Relaxed structures: R-3m RbTmO2(10-14) on R-3c Ba3W2O9(01-12)

3 cells of RbTmO2(10-14) on 1 of Ba3W2O9(01-12), with [20-2-1] along [01-1-1]; the film is strained by −1.1% and −1.7% in the plane and +1.3% along its normal. The learned potential PET-MAD placed the film on the substrate, for up to three pairs of terminations. DFT then relaxed up to 6 Å on each side of the interface, with the rest of the substrate held and the rest of the film rigid, and the same atoms of each slab alone.

The interface (24 Ba, 120 O, 24 Rb, 24 Tm and 16 W atoms), relaxed in r2SCAN+rVV10:
208
Lattice="7.4355 0 0 0 10.1004 0 0 0 56" pbc="T T F"
O 0.381 1.061 6.709
O 4.097 3.995 6.707
O 5.286 6.638 7.513
O 1.572 8.513 7.512
Ba 5.264 1.65 7.705
Ba 1.543 3.405 7.703
W 0.996 0.012 8.038
W 4.714 5.038 8.039
O 2.638 0.845 8.3
O 6.358 4.207 8.299
O 2.86 5.703 8.495
O 6.577 9.451 8.493
Ba 0.081 6.855 9.268
Ba 3.799 8.298 9.267
O 0.157 1.526 9.363
O 3.875 3.525 9.36
O 4.876 5.76 10.039
O 1.159 9.39 10.039
O 5.101 0.82 10.213
O 1.382 4.233 10.211
W 6.721 0.026 10.468
W 3.002 5.028 10.467
O 2.516 6.691 11.024
O 6.231 8.463 11.021
Ba 2.436 1.629 11.071
Ba 6.155 3.424 11.072
O 7.344 0.786 11.982
O 3.624 4.264 11.982
O 7.287 5.863 12.122
O 3.57 9.287 12.121
O 4.693 1.64 13.01
O 0.975 3.41 13.01
Ba 4.75 6.717 12.97
Ba 1.032 8.433 12.97
W 4.206 0 13.613
W 0.488 5.05 13.613
O 2.079 5.877 13.884
O 5.797 9.274 13.884
O 2.296 0.737 13.97
O 6.014 4.313 13.97
Ba 7.015 1.716 14.761
Ba 3.297 3.334 14.761
O 7.015 6.524 14.761
O 3.297 8.627 14.761
O 4.298 0.737 15.553
O 0.58 4.313 15.553
O 4.515 5.877 15.639
O 0.797 9.274 15.639
W 2.388 0 15.91
W 6.106 5.05 15.91
O 1.901 1.64 16.513
O 5.619 3.41 16.513
Ba 1.844 6.717 16.553
Ba 5.562 8.433 16.553
O 6.742 5.863 17.401
O 3.025 9.287 17.401
O 6.712 0.813 17.548
O 2.994 4.237 17.548
Ba 4.175 1.667 18.397
Ba 0.457 3.383 18.397
O 4.117 6.69 18.437
O 0.4 8.461 18.437
W 7.348 0 19.04
W 3.63 5.05 19.04
O 1.504 0.827 19.311
O 5.222 4.223 19.311
O 1.721 5.787 19.396
O 5.439 9.364 19.396
O 6.439 1.474 20.188
O 2.722 3.576 20.188
Ba 6.439 6.766 20.188
Ba 2.722 8.384 20.188
O 3.723 5.787 20.98
O 0.005 9.364 20.98
O 3.94 0.827 21.066
O 0.222 4.223 21.066
W 5.531 0 21.337
W 1.813 5.05 21.337
O 1.326 6.69 21.94
O 5.044 8.461 21.94
Ba 1.269 1.667 21.98
Ba 4.986 3.383 21.98
O 6.173 0.817 22.822
O 2.439 4.234 22.829
O 2.41 9.31 22.923
O 6.072 5.852 23.041
Ba 7.343 8.433 23.846
O 3.518 1.625 23.853
O 7.178 3.424 23.931
Ba 3.562 6.653 23.896
W 3.082 10.052 24.431
W 6.72 5.082 24.547
O 4.696 9.255 24.67
O 0.904 5.843 24.767
O 1.153 0.701 24.866
O 4.777 4.306 24.946
O 2.194 8.58 25.508
Ba 5.921 1.74 25.605
Ba 2.18 3.259 25.567
O 5.831 6.517 25.691
O 3.225 0.672 26.353
O 6.808 4.289 26.451
O 7.128 9.259 26.644
O 3.368 5.833 26.76
W 1.333 10.097 26.81
W 4.969 4.913 26.935
Ba 4.523 8.384 27.232
O 0.839 1.593 27.416
O 4.362 3.334 27.487
Ba 0.698 6.699 27.558
O 2.073 9.097 28.103
O 5.605 5.819 28.363
Rb 2.795 2.123 29.69
O 0.387 7.253 30.019
Rb 2.938 5.508 30.194
O 0.452 3.975 30.298
O 0.499 0.565 30.559
Tm 6.441 5.572 30.593
Tm 6.573 2.241 30.677
Rb 2.785 9.002 30.654
Tm 6.581 9.002 30.744
O 5.081 0.516 30.777
O 5.019 3.883 30.874
O 5.018 7.361 30.869
O 6.458 2.236 32.816
O 6.456 5.61 32.785
O 6.496 8.956 32.855
Rb 1.36 3.891 32.963
Rb 1.321 0.604 33.148
Tm 4.974 0.565 33.106
Tm 4.972 3.911 33.087
Rb 1.326 7.232 33.067
Tm 4.987 7.272 33.105
O 3.56 2.217 33.415
O 3.538 5.606 33.383
O 3.551 8.972 33.403
O 5.024 0.519 35.354
O 5.024 3.885 35.354
O 5.024 7.252 35.354
Tm 3.522 2.252 35.646
Rb 7.238 2.254 35.647
Tm 3.522 5.619 35.646
Rb 7.238 5.621 35.647
Tm 3.522 8.986 35.646
Rb 7.238 8.988 35.647
O 2.017 0.621 35.938
O 2.017 3.988 35.938
O 2.017 7.355 35.938
O 3.518 2.202 37.906
O 3.518 5.569 37.906
O 3.518 8.936 37.906
Tm 2.016 0.569 38.197
Rb 5.732 0.571 38.199
Tm 2.016 3.935 38.197
Rb 5.732 3.937 38.199
Tm 2.016 7.302 38.197
Rb 5.732 7.304 38.199
O 0.51 2.304 38.489
O 0.51 5.671 38.489
O 0.51 9.038 38.489
O 2.012 0.519 40.458
O 2.012 3.885 40.458
O 2.012 7.252 40.458
Tm 0.509 2.252 40.749
Tm 0.509 5.619 40.749
Tm 0.509 8.986 40.749
Rb 4.226 2.254 40.75
Rb 4.226 5.621 40.75
Rb 4.226 8.988 40.75
O 6.44 0.621 41.041
O 6.44 3.988 41.041
O 6.44 7.355 41.041
O 0.505 2.202 43.009
O 0.505 5.569 43.009
O 0.505 8.936 43.009
Rb 2.719 0.571 43.302
Tm 6.439 0.569 43.301
Rb 2.719 3.937 43.302
Tm 6.439 3.935 43.301
Rb 2.719 7.304 43.302
Tm 6.439 7.302 43.301
O 4.934 2.304 43.593
O 4.934 5.671 43.593
O 4.934 9.038 43.593
O 6.426 0.593 45.604
O 6.426 3.96 45.604
O 6.426 7.327 45.604
Tm 4.981 2.274 45.937
Tm 4.981 5.641 45.937
Tm 4.981 9.008 45.937
Rb 1.158 2.27 45.968
Rb 1.158 5.637 45.968
Rb 1.158 9.004 45.968
O 3.445 0.592 46.192
O 3.445 3.959 46.192
O 3.445 7.325 46.192
O 4.886 2.272 48.245
O 4.886 5.639 48.245
O 4.886 9.006 48.245
Tm 3.32 0.591 48.375
Tm 3.32 3.958 48.375
Tm 3.32 7.325 48.375
O 1.917 2.271 48.674
O 1.917 5.638 48.674
O 1.917 9.005 48.674
Rb 7.085 0.589 49.04
Rb 7.085 3.956 49.04
Rb 7.085 7.322 49.04

The strained slab of R-3m RbTmO2(10-14) alone (48 O, 24 Rb and 24 Tm atoms), relaxed in r2SCAN+rVV10:
96
Lattice="7.4355 0 0 0 10.1004 0 0 0 33.6" pbc="T T F"
Rb 2.885 2.154 7.463
Rb 2.886 5.521 7.461
Rb 2.886 8.888 7.469
O 0.555 0.471 7.756
O 0.556 3.837 7.755
O 0.555 7.204 7.756
Tm 6.628 2.154 8.056
Tm 6.628 5.521 8.057
Tm 6.628 8.888 8.056
O 5.109 0.47 8.162
O 5.109 3.837 8.162
O 5.109 7.204 8.162
O 6.501 2.154 10.176
O 6.501 5.521 10.176
O 6.501 8.888 10.176
Rb 1.381 0.476 10.412
Tm 5.001 0.471 10.424
Rb 1.381 3.842 10.412
Tm 5 3.837 10.424
Rb 1.381 7.208 10.412
Tm 5.001 7.204 10.424
O 3.58 2.155 10.719
O 3.58 5.522 10.719
O 3.58 8.888 10.718
O 5.048 0.442 12.686
O 5.048 3.809 12.686
O 5.048 7.176 12.686
Tm 3.546 2.175 12.978
Rb 7.262 2.177 12.979
Tm 3.546 5.542 12.978
Rb 7.262 5.544 12.979
Tm 3.546 8.909 12.978
Rb 7.262 8.911 12.979
O 2.04 0.544 13.27
O 2.04 3.911 13.27
O 2.04 7.278 13.27
O 3.542 2.125 15.238
O 3.542 5.492 15.238
O 3.542 8.859 15.238
Tm 2.04 0.492 15.53
Rb 5.756 0.494 15.531
Tm 2.04 3.859 15.53
Rb 5.756 3.861 15.531
Tm 2.04 7.226 15.53
Rb 5.756 7.228 15.531
O 0.534 2.228 15.821
O 0.534 5.595 15.821
O 0.534 8.961 15.821
O 2.035 0.442 17.79
O 2.035 3.809 17.79
O 2.035 7.176 17.79
Tm 0.533 2.175 18.081
Rb 4.249 2.177 18.082
Tm 0.533 5.542 18.081
Rb 4.249 5.544 18.082
Tm 0.533 8.909 18.081
Rb 4.249 8.911 18.082
O 6.464 0.544 18.373
O 6.464 3.911 18.373
O 6.464 7.278 18.373
O 0.529 2.125 20.341
O 0.529 5.492 20.341
O 0.529 8.859 20.341
Rb 2.743 0.494 20.634
Tm 6.463 0.492 20.633
Rb 2.743 3.861 20.634
Tm 6.463 3.859 20.633
Rb 2.743 7.228 20.634
Tm 6.463 7.226 20.633
O 4.957 2.228 20.925
O 4.957 5.595 20.925
O 4.957 8.961 20.925
O 6.45 0.517 22.936
O 6.45 3.884 22.936
O 6.45 7.25 22.936
Rb 1.182 2.194 23.3
Tm 5.005 2.198 23.269
Rb 1.182 5.561 23.3
Tm 5.005 5.564 23.269
Rb 1.182 8.927 23.3
Tm 5.005 8.931 23.269
O 3.468 0.515 23.524
O 3.468 3.882 23.524
O 3.468 7.249 23.524
O 4.91 2.196 25.577
O 4.91 5.563 25.577
O 4.91 8.929 25.577
Tm 3.344 0.515 25.707
Tm 3.344 3.881 25.707
Tm 3.344 7.248 25.707
O 1.941 2.194 26.006
O 1.941 5.561 26.006
O 1.941 8.928 26.006
Rb 7.109 0.512 26.372
Rb 7.109 3.879 26.372
Rb 7.109 7.246 26.372
